Relaxed structures from a DFT study of these cases:
- tetrakis(dimethylamido)titanium adsorbed on a full inhibitor layer of acetic acid (bound by AcOH + NH2* → C2H3O2* + NH3; 4.3 per nm²) on amorphous Si3N4 with 4.3 NH2 and 4.3 NH per nm²
- the reaction N-H* + Ti(NMe2)4 → N-Ti(NMe2)3* + HNMe2 (Ti(NMe2)4 = tetrakis(dimethylamido)titanium) at a full inhibitor layer of acetic acid (bound by AcOH + NH2* → C2H3O2* + NH3; 4.3 per nm²) on amorphous Si3N4 with 4.3 NH2 and 4.3 NH per nm²
- the reaction [C2H3O2]* + Ti(NMe2)4 → NMe2* + [C2H3O2]Ti(NMe2)3 (Ti(NMe2)4 = tetrakis(dimethylamido)titanium) at a full inhibitor layer of acetic acid (bound by AcOH + NH2* → C2H3O2* + NH3; 4.3 per nm²) on amorphous Si3N4 with 4.3 NH2 and 4.3 NH per nm²
- tetrakis(dimethylamido)titanium adsorbed on a full inhibitor layer of acetic acid (bound by AcOH + NH2* → C2H3O2* + NH3; 4.3 per nm²), less one molecule per cell, on amorphous Si3N4 with 4.3 NH2 and 4.3 NH per nm²
- the reaction N-H* + Ti(NMe2)4 → N-Ti(NMe2)3* + HNMe2 (Ti(NMe2)4 = tetrakis(dimethylamido)titanium) at a full inhibitor layer of acetic acid (bound by AcOH + NH2* → C2H3O2* + NH3; 4.3 per nm²), less one molecule per cell, on amorphous Si3N4 with 4.3 NH2 and 4.3 NH per nm²
- the reaction [C2H3O2]* + Ti(NMe2)4 → NMe2* + [C2H3O2]Ti(NMe2)3 (Ti(NMe2)4 = tetrakis(dimethylamido)titanium) at a full inhibitor layer of acetic acid (bound by AcOH + NH2* → C2H3O2* + NH3; 4.3 per nm²), less one molecule per cell, on amorphous Si3N4 with 4.3 NH2 and 4.3 NH per nm²

They can include metastable forms and reference structures, such as a clean host or a free molecule. Learned potentials proposed many of the starting structures, and made any amorphous part.

A slab (C18H57N45O10Si31Ti), relaxed in r2SCAN+rVV10 with the first 39 atoms held:
162
Lattice="10.7284 0 0 0.5929 10.8538 0 0 0 30" pbc="T T F"
H 2.188 4.547 6
H 5.754 2.33 6.18
H 10.494 4.261 6.169
H 3.997 7.335 6.398
H 6.981 8.052 6.417
H 3.483 2.948 6.589
H 6.258 10.457 6.727
H 5.228 4.859 6.786
Si 1.007 4.577 6.898
H 1.956 8.568 7.009
H 10.335 1.802 7.178
N 3.734 6.919 7.282
Si 5.192 1.868 7.478
N 3.711 2.662 7.536
N 8.811 6.255 7.483
H 2.967 10.382 7.474
N 5.474 0.144 7.553
H 8.732 0.884 7.606
H 11.187 8.916 7.608
N 0.959 6.191 7.706
Si 7.428 7.49 7.714
N 8.138 0.096 7.828
Si 4.791 5.75 7.882
Si 2.231 7.385 7.867
N 10.335 8.554 8.019
N 1.193 3.546 8.275
Si 10.277 6.88 8.401
N 3.258 10.443 8.433
Si 10.619 2.415 8.501
N 6.178 6.616 8.522
Si 6.697 0.455 8.707
N 6.376 2.136 8.839
Si 2.889 3.427 8.774
Si 9.291 9.658 8.783
Si 8.696 4.95 8.914
N 7.897 8.588 8.904
N 9.094 3.269 8.985
N 3.942 4.813 9.137
N 2.371 7.853 9.543
Si 2.261 0.793 9.617
N 0.539 1.143 9.572
Si 3.482 9.261 9.636
Si 7.49 3.038 9.837
N 9.797 5.962 9.791
N 7.27 4.745 9.881
N 3.082 2.262 9.988
N 4.976 8.63 10.009
Si 6.631 8.922 10.028
Si 6.418 6.201 10.212
N 7.107 10.53 10.341
N 9.647 10.509 10.31
Si 3.935 5.086 10.831
N 3.413 10.558 10.812
Si 10.518 0.26 10.899
Si 1.971 7.064 11.103
N 7.035 7.594 11.085
N 5.011 6.288 11.241
N 2.302 5.333 11.274
N 7.769 2.503 11.475
Si 10.032 5.745 11.454
Si 8.428 10.295 11.507
Si 3.669 2.452 11.602
N 4.664 3.792 11.633
Si 4.712 7.944 11.635
N 0.961 9.686 11.631
N 10.51 4.103 11.817
N 0.389 7.044 11.75
N 3.039 7.995 12.14
N 4.747 1.258 12.159
N 10.461 1.36 12.278
Si 9.415 2.759 12.267
Si 1.44 4.226 12.322
Si 4.374 10.711 12.266
Si 10.653 8.556 12.436
N 8.979 8.831 12.352
Si 6.441 1.714 12.505
N 2.214 2.691 12.542
N 8.717 6.004 12.518
Si 7.942 7.491 12.5
H 4.902 4.096 12.575
N 5.239 9.281 12.614
N 7.313 0.306 12.854
Si 2.146 9.359 12.851
Si 1.275 1.39 13.191
H 8.594 5.391 13.317
N 2.931 10.842 13.317
H 5.86 9.271 13.408
H 7.702 0.161 13.777
O 9.067 3.192 13.835
O 6.264 2.698 13.853
O 1.332 4.911 13.874
O 7.01 7.635 13.874
N 0.878 8.776 13.884
O 3.552 5.105 14.143
C 2.426 5.222 14.58
H 0.976 8.061 14.592
O 0.773 1.717 14.726
C 6.631 6.755 14.829
H 4.642 7.48 14.858
O 5.395 0.99 15.037
C 5.701 2.158 14.972
O 7.219 5.721 15.03
C 8.975 2.634 15.059
H 8.54 9.194 15.103
O 8.565 1.519 15.26
C 5.436 7.246 15.571
H 4.897 3.973 15.689
H 9.543 7.005 15.711
C 1.525 1.731 15.863
H 10.424 3.927 15.9
C 2.126 5.752 15.95
O 2.334 2.593 16.081
C 5.522 3.158 16.061
C 9.411 3.589 16.123
H 8.765 4.468 16.099
H 2.559 6.749 16.053
H 5.701 8.159 16.112
H 1.059 5.79 16.151
C 8.643 9.494 16.155
H 9.6 10.028 16.239
H 6.487 3.595 16.32
H 5.091 6.489 16.27
H 1.941 10.52 16.257
H 7.845 10.207 16.374
H 2.614 5.103 16.679
C 9.628 7.393 16.741
C 1.159 0.609 16.777
H 10.629 7.85 16.833
H 5.056 2.683 16.919
H 0.083 0.644 16.968
N 8.593 8.349 17.041
H 9.368 3.109 17.098
H 4.984 10.575 17.12
H 9.585 6.541 17.425
H 1.725 0.66 17.703
H 6.93 5.942 17.655
H 3.863 8.405 17.748
H 5.861 0.161 17.985
C 5.512 10.467 18.077
N 5.75 9.079 18.421
C 4.515 8.369 18.638
H 7.842 4.816 18.663
C 7.093 5.623 18.691
Ti 7.555 8.426 18.65
H 10.261 9.785 18.672
H 4.318 0.115 18.852
H 4.703 7.32 18.876
H 6.153 5.181 19.059
H 9.09 0.507 19.249
N 7.537 6.728 19.512
H 3.936 8.805 19.468
C 9.762 10.29 19.5
N 8.465 9.705 19.741
H 10.408 10.214 20.387
H 7.053 0.561 20.682
C 7.777 10.334 20.848
H 8.687 5.58 20.857
C 7.882 6.33 20.854
H 6.787 9.895 20.986
H 7.022 5.882 21.375
H 8.219 7.193 21.429
H 8.335 10.215 21.788

A slab (C18H57N45O10Si31Ti), relaxed in r2SCAN+rVV10 with the first 39 atoms held:
162
Lattice="10.7284 0 0 0.5929 10.8538 0 0 0 30" pbc="T T F"
H 2.188 4.547 6
H 5.754 2.33 6.18
H 10.494 4.261 6.169
H 3.997 7.335 6.398
H 6.981 8.052 6.418
H 3.483 2.948 6.589
H 6.258 10.457 6.727
H 5.228 4.859 6.786
Si 1.007 4.577 6.898
H 1.956 8.568 7.009
H 10.335 1.802 7.178
N 3.734 6.919 7.282
Si 5.192 1.868 7.478
N 3.711 2.662 7.536
N 8.811 6.255 7.483
H 2.967 10.382 7.474
N 5.474 0.144 7.553
H 8.732 0.884 7.606
H 11.187 8.916 7.608
N 0.959 6.191 7.706
Si 7.428 7.49 7.714
N 8.138 0.096 7.828
Si 4.791 5.75 7.882
Si 2.231 7.385 7.867
N 10.335 8.554 8.019
N 1.193 3.546 8.275
Si 10.277 6.88 8.401
N 3.258 10.443 8.433
Si 10.619 2.415 8.501
N 6.178 6.616 8.522
Si 6.697 0.455 8.707
N 6.376 2.136 8.839
Si 2.889 3.427 8.774
Si 9.291 9.658 8.783
Si 8.696 4.95 8.914
N 7.897 8.588 8.904
N 9.094 3.269 8.985
N 3.942 4.813 9.137
N 2.371 7.853 9.543
Si 2.261 0.793 9.616
N 0.539 1.143 9.57
Si 3.482 9.26 9.636
Si 7.491 3.038 9.837
N 9.796 5.961 9.793
N 7.27 4.745 9.882
N 3.081 2.263 9.988
N 4.977 8.63 10.007
Si 6.63 8.923 10.028
Si 6.418 6.202 10.213
N 7.107 10.53 10.342
N 9.646 10.511 10.31
Si 3.932 5.089 10.83
N 3.413 10.559 10.811
Si 10.519 0.26 10.897
Si 1.97 7.065 11.102
N 7.034 7.596 11.088
N 5.011 6.289 11.238
N 2.298 5.333 11.271
N 7.771 2.502 11.475
Si 10.028 5.747 11.459
Si 8.427 10.295 11.507
Si 3.668 2.454 11.601
N 4.661 3.796 11.634
Si 4.714 7.944 11.635
N 0.962 9.686 11.625
N 10.505 4.105 11.832
N 0.388 7.044 11.752
N 3.04 7.997 12.134
N 4.748 1.26 12.153
N 10.465 1.359 12.275
Si 9.416 2.755 12.272
Si 1.441 4.23 12.327
Si 4.375 10.713 12.263
Si 10.655 8.558 12.436
N 8.982 8.833 12.352
Si 6.44 1.712 12.498
N 2.215 2.695 12.545
N 8.712 6.008 12.524
Si 7.94 7.497 12.505
H 4.906 4.101 12.573
N 5.236 9.284 12.612
Si 2.149 9.361 12.844
N 7.304 0.3 12.856
Si 1.278 1.391 13.19
H 8.608 5.408 13.335
N 2.933 10.845 13.314
H 5.869 9.276 13.396
H 7.729 0.184 13.769
O 6.264 2.706 13.84
O 9.062 3.156 13.849
O 1.343 4.92 13.874
O 6.996 7.655 13.868
N 0.885 8.782 13.88
O 3.555 5.214 14.138
C 2.425 5.29 14.572
H 0.99 8.074 14.593
O 0.777 1.718 14.726
C 6.705 6.845 14.91
O 5.348 1.028 15.029
C 5.67 2.19 14.954
C 8.971 2.568 15.059
O 7.309 5.824 15.129
H 4.736 7.606 15.058
O 8.591 1.436 15.234
H 9.181 7.993 15.486
H 4.905 4.041 15.631
C 5.582 7.402 15.718
C 1.524 1.698 15.866
C 2.088 5.788 15.943
C 5.494 3.21 16.024
H 10.379 3.87 15.96
H 1.072 6.174 15.993
H 8.278 9.427 16.013
O 2.352 2.538 16.098
C 9.365 3.513 16.148
H 8.71 4.386 16.114
H 5.898 8.352 16.161
H 1.945 10.488 16.242
H 6.466 3.622 16.3
H 2.81 6.539 16.259
C 9.075 8.735 16.293
H 10.018 9.303 16.319
H 5.301 6.711 16.505
H 2.161 4.934 16.622
C 1.132 0.57 16.761
H 0.05 0.591 16.911
H 4.997 2.763 16.88
H 6.747 0.67 17.053
H 9.3 3.024 17.118
H 9.843 6.316 17.132
H 4.952 10.706 17.086
N 8.792 8.089 17.552
H 1.666 0.621 17.705
H 7.215 5.662 17.765
C 9.807 7.118 17.886
H 10.812 7.569 17.938
C 6.807 0.325 18.09
C 5.125 10.353 18.112
H 7.853 0.042 18.273
H 5.568 5.277 18.294
H 4.516 9.463 18.288
N 6.519 10.05 18.332
C 6.544 5.667 18.626
H 4.183 0.292 18.791
H 6.575 1.172 18.753
H 9.606 6.647 18.852
Ti 7.515 8.549 18.909
N 6.427 6.998 19.166
H 6.925 4.952 19.375
H 4.467 6.816 19.94
C 5.487 7.071 20.265
N 8.361 8.876 20.618
H 7.62 0.116 20.68
H 5.459 8.082 20.683
H 8.588 6.815 20.958
H 5.755 6.382 21.082
C 8.62 10.142 21.261
C 8.857 7.773 21.411
H 9.699 10.322 21.395
H 9.953 7.8 21.52
H 8.164 10.183 22.263
H 8.432 7.787 22.427

A slab (C18H57N45O10Si31Ti), relaxed in r2SCAN+rVV10 with the first 39 atoms held:
162
Lattice="10.7284 0 0 0.5929 10.8538 0 0 0 30" pbc="T T F"
H 2.188 4.547 6
H 5.754 2.33 6.18
H 10.494 4.261 6.169
H 3.997 7.335 6.398
H 6.981 8.052 6.417
H 3.483 2.948 6.589
H 6.258 10.457 6.727
H 5.228 4.859 6.786
Si 1.007 4.577 6.898
H 1.956 8.568 7.009
H 10.335 1.802 7.178
N 3.734 6.919 7.282
Si 5.192 1.868 7.478
N 3.711 2.662 7.536
N 8.811 6.255 7.483
H 2.967 10.382 7.474
N 5.474 0.144 7.553
H 8.732 0.884 7.606
H 11.187 8.916 7.608
N 0.959 6.191 7.706
Si 7.428 7.49 7.714
N 8.138 0.096 7.828
Si 4.791 5.75 7.882
Si 2.231 7.385 7.867
N 10.335 8.554 8.019
N 1.193 3.546 8.275
Si 10.277 6.88 8.401
N 3.258 10.443 8.433
Si 10.619 2.415 8.501
N 6.178 6.616 8.522
Si 6.697 0.455 8.707
N 6.376 2.136 8.839
Si 2.889 3.427 8.774
Si 9.291 9.658 8.783
Si 8.696 4.95 8.914
N 7.897 8.588 8.904
N 9.094 3.269 8.985
N 3.942 4.813 9.137
N 2.371 7.853 9.543
Si 2.261 0.794 9.617
N 0.538 1.142 9.572
Si 3.482 9.261 9.636
Si 7.491 3.038 9.837
N 9.796 5.963 9.79
N 7.27 4.745 9.88
N 3.083 2.263 9.988
N 4.977 8.63 10.01
Si 6.632 8.921 10.03
Si 6.419 6.201 10.212
N 7.108 10.53 10.342
N 9.647 10.507 10.311
Si 3.934 5.087 10.831
N 3.413 10.559 10.812
Si 10.518 0.26 10.9
Si 1.97 7.065 11.104
N 7.039 7.592 11.083
N 5.011 6.288 11.24
N 2.3 5.333 11.274
N 7.769 2.502 11.474
Si 10.031 5.745 11.453
Si 8.428 10.296 11.508
Si 3.669 2.452 11.603
N 4.662 3.794 11.635
Si 4.711 7.943 11.635
N 0.96 9.686 11.633
N 0.387 7.045 11.75
N 10.509 4.101 11.811
N 3.038 7.995 12.14
N 4.748 1.26 12.161
N 10.462 1.36 12.278
Si 9.416 2.759 12.268
Si 1.438 4.224 12.319
Si 4.376 10.711 12.265
Si 10.652 8.556 12.438
N 8.976 8.831 12.357
Si 6.443 1.717 12.506
N 2.213 2.69 12.543
N 8.717 6.003 12.518
Si 7.941 7.489 12.5
H 4.903 4.097 12.577
N 5.245 9.282 12.608
N 7.32 0.312 12.854
Si 2.146 9.358 12.852
Si 1.276 1.387 13.192
H 8.607 5.397 13.325
N 2.934 10.84 13.317
H 5.835 9.259 13.426
H 7.684 0.145 13.783
O 6.266 2.707 13.849
O 9.073 3.198 13.834
O 1.32 4.903 13.871
O 6.998 7.626 13.869
N 0.879 8.774 13.886
O 3.535 5.134 14.157
C 2.404 5.23 14.586
H 0.982 8.059 14.592
O 0.769 1.702 14.729
C 6.651 6.756 14.844
H 4.652 7.461 14.893
O 5.424 0.995 15.045
C 5.715 2.165 14.974
C 8.986 2.646 15.062
O 7.265 5.739 15.058
H 8.507 9.203 15.108
O 8.561 1.538 15.27
C 5.457 7.235 15.595
H 4.856 3.951 15.694
H 9.524 7.036 15.761
C 1.517 1.677 15.868
H 10.446 3.949 15.876
C 2.075 5.713 15.966
O 2.38 2.485 16.083
C 5.528 3.17 16.057
C 9.443 3.598 16.12
H 8.788 4.471 16.119
H 1.026 5.98 16.062
H 5.72 8.149 16.136
H 2.713 6.557 16.228
C 8.604 9.525 16.154
H 9.555 10.069 16.231
H 6.479 3.655 16.281
H 5.13 6.474 16.299
H 1.788 10.484 16.269
H 7.799 10.236 16.357
H 2.296 4.896 16.656
C 1.076 0.586 16.787
C 9.607 7.446 16.783
H 5.106 2.688 16.933
H 10.602 7.917 16.864
H 10.735 0.696 16.982
H 9.426 3.111 17.093
N 8.561 8.397 17.062
H 4.895 10.562 17.097
H 9.574 6.608 17.484
H 1.648 0.601 17.711
H 6.957 5.96 17.713
H 3.828 8.375 17.751
H 5.778 0.183 17.933
C 5.438 10.48 18.05
N 5.697 9.103 18.421
C 4.473 8.377 18.648
H 7.932 4.901 18.734
Ti 7.513 8.487 18.664
H 10.207 9.853 18.688
H 4.247 0.139 18.821
C 7.139 5.665 18.753
H 4.679 7.339 18.918
H 6.226 5.179 19.131
H 9.044 0.585 19.247
H 3.879 8.827 19.46
C 9.703 10.369 19.507
N 7.523 6.806 19.556
N 8.398 9.798 19.737
H 10.339 10.295 20.402
H 6.986 0.675 20.637
C 7.698 10.45 20.822
C 7.856 6.456 20.914
H 6.701 10.021 20.95
H 8.695 5.746 20.953
H 7.006 5.982 21.428
H 8.141 7.347 21.473
H 8.239 10.34 21.774

A slab (C10H33N41O10Si31), relaxed in r2SCAN+rVV10 with the first 39 atoms held:
125
Lattice="10.7284 0 0 0.5929 10.8538 0 0 0 25" pbc="T T F"
H 2.188 4.547 6
H 5.754 2.33 6.18
H 10.494 4.261 6.169
H 3.997 7.335 6.398
H 6.981 8.052 6.418
H 3.483 2.948 6.589
H 6.258 10.457 6.727
H 5.228 4.859 6.786
Si 1.007 4.577 6.898
H 1.956 8.568 7.009
H 10.335 1.802 7.179
N 3.734 6.919 7.282
Si 5.192 1.868 7.478
N 3.711 2.662 7.536
N 8.811 6.255 7.483
H 2.967 10.382 7.474
N 5.474 0.144 7.553
H 8.732 0.884 7.606
H 11.187 8.916 7.608
N 0.959 6.191 7.706
Si 7.428 7.49 7.714
N 8.138 0.096 7.828
Si 4.791 5.75 7.882
Si 2.231 7.385 7.867
N 10.335 8.554 8.019
N 1.193 3.546 8.275
Si 10.277 6.88 8.401
N 3.258 10.443 8.433
Si 10.619 2.415 8.501
N 6.178 6.616 8.522
Si 6.697 0.455 8.707
N 6.376 2.136 8.839
Si 2.889 3.427 8.774
Si 9.291 9.658 8.783
Si 8.696 4.95 8.914
N 7.897 8.588 8.904
N 9.094 3.269 8.985
N 3.942 4.813 9.137
N 2.371 7.853 9.543
Si 2.262 0.793 9.617
N 0.54 1.144 9.572
Si 3.481 9.26 9.636
Si 7.492 3.038 9.838
N 9.795 5.963 9.791
N 7.27 4.745 9.882
N 3.083 2.262 9.987
N 4.976 8.628 10.007
Si 6.628 8.923 10.026
Si 6.417 6.201 10.213
N 7.104 10.53 10.341
N 9.645 10.515 10.308
Si 3.933 5.087 10.831
N 3.412 10.558 10.812
Si 10.518 0.262 10.897
Si 1.972 7.065 11.101
N 7.027 7.599 11.092
N 5.011 6.287 11.24
N 2.3 5.332 11.27
N 7.769 2.501 11.476
Si 10.031 5.746 11.454
Si 8.427 10.297 11.506
Si 3.667 2.452 11.602
N 4.661 3.794 11.637
Si 4.716 7.943 11.637
N 0.962 9.687 11.622
N 0.389 7.043 11.748
N 10.507 4.103 11.821
N 3.04 7.998 12.133
N 4.746 1.258 12.159
N 10.462 1.36 12.278
Si 9.414 2.759 12.273
Si 1.439 4.229 12.322
N 8.984 8.832 12.343
Si 4.372 10.711 12.268
Si 10.656 8.557 12.429
Si 6.438 1.712 12.505
N 2.215 2.696 12.542
N 8.712 6.004 12.516
Si 7.947 7.495 12.5
H 4.902 4.099 12.577
N 5.226 9.278 12.627
Si 2.146 9.361 12.844
N 7.297 0.294 12.858
Si 1.274 1.393 13.189
H 8.628 5.417 13.339
N 2.928 10.846 13.312
H 5.918 9.301 13.359
H 7.731 0.185 13.768
O 6.268 2.699 13.848
O 9.066 3.17 13.846
O 1.323 4.93 13.863
O 7.026 7.657 13.884
N 0.881 8.777 13.876
O 3.53 5.225 14.158
C 2.391 5.318 14.568
H 0.991 8.062 14.581
O 0.799 1.749 14.724
C 6.771 6.838 14.925
C 5.679 2.191 14.974
O 5.35 1.033 15.062
C 8.99 2.571 15.056
O 7.392 5.825 15.132
H 4.761 7.442 15.134
O 8.608 1.441 15.223
H 4.823 3.996 15.643
C 5.651 7.363 15.763
C 1.564 1.769 15.854
H 10.426 3.851 15.94
C 2.04 5.88 15.914
C 5.501 3.229 16.026
H 0.971 6.056 16.016
O 2.253 2.715 16.129
C 9.412 3.503 16.147
H 8.764 4.38 16.142
H 2.601 6.8 16.085
H 5.895 8.367 16.115
H 2.306 10.54 16.096
H 6.451 3.723 16.228
H 5.459 6.694 16.598
C 1.374 0.544 16.681
H 2.351 5.151 16.664
H 0.307 0.397 16.862
H 5.085 2.776 16.921
H 9.367 2.998 17.109
H 1.929 0.619 17.612

A slab (C18H57N45O10Si31Ti), relaxed in r2SCAN+rVV10 with the first 39 atoms held:
162
Lattice="10.7284 0 0 0.5929 10.8538 0 0 0 30" pbc="T T F"
H 2.188 4.547 6
H 5.754 2.33 6.18
H 10.494 4.261 6.169
H 3.997 7.335 6.398
H 6.981 8.052 6.417
H 3.483 2.948 6.589
H 6.258 10.457 6.727
H 5.228 4.859 6.786
Si 1.007 4.577 6.898
H 1.956 8.568 7.009
H 10.335 1.802 7.178
N 3.734 6.919 7.282
Si 5.192 1.868 7.478
N 3.711 2.662 7.536
N 8.811 6.255 7.483
H 2.967 10.382 7.474
N 5.474 0.144 7.553
H 8.732 0.884 7.606
H 11.187 8.916 7.608
N 0.959 6.191 7.706
Si 7.428 7.49 7.714
N 8.138 0.096 7.828
Si 4.791 5.75 7.882
Si 2.231 7.385 7.867
N 10.335 8.554 8.019
N 1.193 3.546 8.275
Si 10.277 6.88 8.401
N 3.258 10.443 8.433
Si 10.619 2.415 8.501
N 6.178 6.616 8.522
Si 6.697 0.455 8.707
N 6.376 2.136 8.839
Si 2.889 3.427 8.774
Si 9.291 9.658 8.783
Si 8.696 4.95 8.914
N 7.897 8.588 8.904
N 9.094 3.269 8.985
N 3.942 4.813 9.137
N 2.371 7.853 9.543
Si 2.252 0.794 9.614
N 0.531 1.141 9.582
Si 3.466 9.265 9.643
Si 7.488 3.038 9.836
N 9.808 5.968 9.786
N 7.272 4.749 9.89
N 3.084 2.261 9.98
N 4.969 8.643 10.004
Si 6.619 8.931 10.012
Si 6.411 6.208 10.215
N 7.122 10.526 10.344
N 9.668 10.476 10.311
Si 3.933 5.094 10.824
N 3.389 10.564 10.811
Si 10.539 0.22 10.921
Si 1.97 7.105 11.133
N 6.994 7.624 11.107
N 5.001 6.296 11.236
N 2.317 5.352 11.304
Si 10.057 5.758 11.447
N 7.761 2.477 11.472
Si 8.459 10.228 11.495
Si 3.689 2.439 11.583
N 4.678 3.785 11.598
Si 4.726 7.963 11.644
N 0.957 9.659 11.679
N 10.514 4.093 11.773
N 0.4 7.044 11.809
N 4.744 1.225 12.138
Si 9.432 2.761 12.239
N 3.047 8.037 12.157
N 10.474 1.362 12.288
Si 1.436 4.22 12.303
Si 4.33 10.693 12.272
H 5.161 4.058 12.448
N 8.989 8.782 12.386
Si 6.447 1.631 12.465
N 2.24 2.696 12.524
N 8.715 5.979 12.468
Si 7.939 7.459 12.495
Si 10.679 8.548 12.594
N 5.204 9.274 12.685
N 7.308 0.228 12.833
Si 2.088 9.364 12.977
H 8.448 5.24 13.102
H 6.092 9.456 13.135
Si 1.289 1.41 13.19
N 2.322 0.014 13.327
H 7.761 0.122 13.732
O 9.008 3.271 13.785
H 3.268 6.473 13.803
O 6.216 2.53 13.879
O 1.286 4.781 13.861
H 4.055 4.908 13.872
O 7.066 7.512 13.944
O 6.428 5.366 14.048
N 0.877 8.78 14.051
C 3.453 5.611 14.448
H 10.417 6.805 14.464
C 6.631 6.427 14.599
O 0.93 1.985 14.729
C 2.185 4.945 14.842
C 5.549 1.944 14.91
C 8.743 2.586 14.911
O 5.405 0.75 15.006
O 8.83 1.386 14.986
H 8.762 8.541 15.233
H 4.013 5.883 15.335
H 4.705 8.822 15.324
H 10.443 5.347 15.431
C 10.147 6.398 15.432
H 2.652 7.832 15.415
H 7.905 10.073 15.428
H 9.051 6.417 15.523
H 3.643 10.183 15.614
H 5.37 3.918 15.734
H 7.575 4.16 15.691
H 3.897 2.94 15.754
O 0.837 0.074 15.853
C 0.831 1.29 15.852
C 4.982 2.918 15.89
C 8.347 3.479 16.041
O 1.944 4.571 15.965
C 3.986 9.242 16.033
C 8.465 9.292 15.959
C 6.459 6.633 16.07
H 9.197 4.086 16.347
H 6.01 7.597 16.284
N 2.853 8.329 16.279
Ti 0.592 8.992 16.368
H 5.873 5.825 16.497
H 7.445 6.63 16.538
N 10.792 7.12 16.497
H 7.752 8.838 16.665
N 9.6 9.824 16.656
H 5.173 2.565 16.903
H 8 2.885 16.882
H 0.31 3.072 16.912
H 4.503 9.444 16.972
H 7.997 0.751 17.081
C 0.789 2.115 17.089
H 2.473 6.491 17.218
H 4.177 6.973 17.262
C 3.148 7.334 17.322
H 1.82 2.344 17.373
H 10.97 5.344 17.596
C 9.155 10.819 17.593
C 10.629 6.381 17.73
H 0.322 1.552 17.889
H 2.839 10.432 17.927
H 9.398 0.418 18.12
H 9.572 6.337 18.052
H 3.001 7.783 18.301
N 1.044 9.388 18.252
H 8.478 10.378 18.345
H 0.478 6.818 18.539
C 2.204 10.091 18.741
H 9.957 8.668 19.031
H 1.315 0.124 19.327
C 10.893 9.108 19.367
H 2.819 9.481 19.425
H 10.659 10.02 19.939
H 0.633 8.409 20.08

A slab (C16H50N44O10Si31Ti), relaxed in r2SCAN+rVV10 with the first 39 atoms held:
152
Lattice="10.7284 0 0 0.5929 10.8538 0 0 0 30" pbc="T T F"
H 2.188 4.547 6
H 5.754 2.33 6.18
H 10.494 4.261 6.169
H 3.997 7.335 6.398
H 6.981 8.052 6.417
H 3.483 2.948 6.589
H 6.258 10.457 6.727
H 5.228 4.859 6.786
Si 1.007 4.577 6.898
H 1.956 8.568 7.009
H 10.335 1.802 7.178
N 3.734 6.919 7.282
Si 5.192 1.868 7.478
N 3.711 2.662 7.536
N 8.811 6.255 7.483
H 2.967 10.382 7.474
N 5.474 0.144 7.553
H 8.732 0.884 7.606
H 11.187 8.916 7.608
N 0.959 6.191 7.706
Si 7.428 7.49 7.714
N 8.138 0.096 7.828
Si 4.791 5.75 7.882
Si 2.231 7.385 7.867
N 10.335 8.554 8.019
N 1.193 3.546 8.275
Si 10.277 6.88 8.401
N 3.258 10.443 8.433
Si 10.619 2.415 8.501
N 6.178 6.616 8.522
Si 6.697 0.455 8.707
N 6.376 2.136 8.839
Si 2.889 3.427 8.774
Si 9.291 9.658 8.783
Si 8.696 4.95 8.914
N 7.897 8.588 8.904
N 9.094 3.269 8.985
N 3.942 4.813 9.137
N 2.371 7.853 9.543
Si 2.26 0.798 9.616
N 0.537 1.146 9.577
Si 3.466 9.264 9.644
Si 7.49 3.037 9.839
N 9.811 5.957 9.783
N 7.27 4.748 9.887
N 3.086 2.267 9.991
N 4.97 8.645 10
Si 6.618 8.934 10.01
Si 6.409 6.206 10.214
N 7.116 10.53 10.341
N 9.66 10.498 10.307
Si 3.929 5.091 10.829
N 3.399 10.567 10.813
Si 10.533 0.243 10.909
Si 1.975 7.086 11.117
N 6.987 7.626 11.104
N 4.997 6.297 11.228
N 2.313 5.346 11.307
Si 10.051 5.744 11.445
N 7.766 2.478 11.476
Si 8.451 10.251 11.493
Si 3.675 2.451 11.605
N 4.666 3.796 11.634
Si 4.729 7.96 11.636
N 0.958 9.668 11.639
N 10.512 4.096 11.818
N 0.395 7.043 11.771
N 3.046 8.042 12.121
N 4.74 1.238 12.16
N 10.476 1.358 12.289
Si 9.429 2.754 12.266
Si 4.341 10.7 12.274
Si 1.438 4.244 12.361
N 8.994 8.794 12.359
Si 6.448 1.652 12.479
H 5.073 4.086 12.519
N 8.698 5.981 12.451
Si 7.942 7.472 12.482
Si 10.677 8.544 12.512
N 2.231 2.709 12.55
N 5.199 9.272 12.685
N 7.304 0.241 12.838
Si 2.114 9.37 12.9
H 8.438 5.262 13.111
Si 1.285 1.414 13.204
H 6.06 9.42 13.191
N 2.32 0.008 13.323
H 7.686 0.077 13.76
O 8.994 3.204 13.825
O 6.229 2.57 13.871
O 1.304 4.886 13.872
O 7.107 7.585 13.938
N 0.897 8.745 13.962
O 6.356 5.477 14.081
H 3.981 5.767 14.236
H 2.707 6.984 14.21
H 9.812 6.867 14.538
C 6.538 6.56 14.595
O 0.93 1.973 14.739
C 3.12 6.164 14.786
C 5.568 1.994 14.919
C 2.122 5.077 14.94
O 8.847 1.317 15.046
C 8.719 2.513 14.951
O 5.549 0.801 15.097
H 10.115 5.276 15.203
H 3.803 2.992 15.431
C 9.951 6.327 15.474
H 8.566 8.609 15.486
H 5.243 3.986 15.648
H 3.754 9.246 15.588
H 7.606 4.172 15.702
O 0.729 0.038 15.807
C 0.845 1.243 15.849
C 4.845 2.982 15.765
H 3.431 6.5 15.771
O 2.041 4.364 15.907
H 9.007 6.38 16.042
C 6.187 6.903 16.001
H 5.728 7.888 16.04
Ti 0.793 8.741 15.979
H 8.155 10.241 16.017
C 8.267 3.391 16.074
N 11.06 6.861 16.209
C 8.599 9.287 16.336
H 5.533 6.148 16.426
H 9.134 3.879 16.52
H 7.107 6.958 16.584
C 3.6 9.366 16.665
H 4.847 2.659 16.805
H 7.776 2.781 16.829
N 9.945 9.472 16.812
H 3.643 10.447 16.876
C 0.96 2.021 17.114
H 0.348 2.919 17.076
N 2.36 8.774 17.104
H 7.946 8.884 17.128
H 1.986 2.381 17.204
H 4.452 8.909 17.187
H 0.365 5.133 17.398
H 9.061 0.574 17.539
C 0.432 6.224 17.5
C 9.97 10.431 17.886
H 0.702 1.395 17.959
H 1.391 6.441 17.968
H 10.352 6.548 18.182
H 10.964 10.519 18.319
C 2.226 8.863 18.54
H 9.283 10.13 18.694
H 1.244 8.523 18.871
H 2.368 9.897 18.9
H 2.98 8.242 19.047
